Relaxed surfaces of Sr4Ta3O10 (I4/mmm)

Miller indices refer to the conventional cell with roughly a = 4.0 Å, c = 28.7 Å. A slab's termination, or an adsorbate's site, needn't be the most stable one. Unless it was free, the lattice is the bulk crystal's, which may come from another functional.

A (001) slab with N added as an adsorbate (1 N, 20 O, 8 Sr and 6 Ta atoms), relaxed in RPBE with the first 24 atoms held:
35
Lattice="5.7925 0 0 0 5.7925 0 0 0 27.7138" pbc="T T F"
Sr 0.108 3.005 6.537
O 2.641 3.155 6.532
O 0.26 5.541 6.532
Sr 2.798 5.695 6.54
O 4.362 1.467 8.225
Ta -0.001 0.008 8.475
O 1.467 1.437 8.507
Ta 2.903 2.897 8.475
O 4.332 4.364 8.503
O 1.436 4.334 8.805
O 5.641 0.159 10.519
O 3.057 2.748 10.519
Sr 0.007 2.903 10.569
Sr 2.886 5.783 10.566
O 1.442 4.339 12.391
Ta 0.004 0.004 12.58
O 1.461 1.443 12.579
Ta 2.9 2.9 12.58
O 4.339 4.358 12.582
O 4.357 1.462 12.77
Sr 2.914 0.017 14.594
Sr 0 2.898 14.592
O 2.743 3.053 14.641
O 0.158 5.642 14.641
O 4.404 1.463 16.318
O 1.391 4.323 16.636
Ta 5.783 0.012 16.668
O 1.501 1.402 16.669
O 4.316 4.37 16.685
Ta 2.9 2.89 16.782
Sr 0.018 3.124 18.606
O 0.035 5.772 18.629
Sr 2.671 5.765 18.612
O 3.569 2.222 18.737
N 2.51 3.259 18.769

A (001) slab (20 O, 8 Sr and 6 Ta atoms), relaxed in RPBE with the first 24 atoms held:
34
Lattice="5.7925 0 0 0 5.7925 0 0 0 27.7138" pbc="T T F"
Sr 0.108 3.005 6.537
O 2.641 3.155 6.532
O 0.26 5.541 6.532
Sr 2.798 5.695 6.54
O 4.362 1.467 8.225
Ta -0.001 0.008 8.475
O 1.467 1.437 8.507
Ta 2.903 2.897 8.475
O 4.332 4.364 8.503
O 1.436 4.334 8.805
O 5.641 0.159 10.519
O 3.057 2.748 10.519
Sr 0.007 2.903 10.569
Sr 2.886 5.783 10.566
O 1.442 4.339 12.391
Ta 0.004 0.004 12.58
O 1.461 1.443 12.579
Ta 2.9 2.9 12.58
O 4.339 4.358 12.582
O 4.357 1.462 12.77
Sr 2.914 0.017 14.594
Sr 0 2.898 14.592
O 2.743 3.053 14.641
O 0.158 5.642 14.641
O 4.36 1.467 16.348
Ta 0.004 0.003 16.686
O 1.465 1.438 16.656
Ta 2.895 2.904 16.686
O 4.33 4.365 16.655
O 1.435 4.335 16.94
Sr 2.998 0.107 18.65
O 5.533 0.268 18.626
O 3.161 2.641 18.626
Sr 5.689 2.799 18.653

A (001) slab with H added as an adsorbate (1 H, 20 O, 8 Sr and 6 Ta atoms), relaxed in RPBE with the first 24 atoms held:
35
Lattice="5.7925 0 0 0 5.7925 0 0 0 27.7138" pbc="T T F"
Sr 0.108 3.005 6.537
O 2.641 3.155 6.532
O 0.26 5.541 6.532
Sr 2.798 5.695 6.54
O 4.362 1.467 8.225
Ta -0.001 0.008 8.475
O 1.467 1.437 8.507
Ta 2.903 2.897 8.475
O 4.332 4.364 8.503
O 1.436 4.334 8.805
O 5.641 0.159 10.519
O 3.057 2.748 10.519
Sr 0.007 2.903 10.569
Sr 2.886 5.783 10.566
O 1.442 4.339 12.391
Ta 0.004 0.004 12.58
O 1.461 1.443 12.579
Ta 2.9 2.9 12.58
O 4.339 4.358 12.582
O 4.357 1.462 12.77
Sr 2.914 0.017 14.594
Sr 0 2.898 14.592
O 2.743 3.053 14.641
O 0.158 5.642 14.641
O 4.358 1.462 16.253
O 1.462 1.443 16.649
O 4.339 4.359 16.644
Ta 5.772 0.031 16.706
Ta 2.927 2.877 16.706
O 1.444 4.34 16.95
O 5.477 0.32 18.581
O 3.219 2.585 18.581
Sr 0.049 2.946 18.779
Sr 2.861 5.756 18.773
H 1.455 4.352 20.211
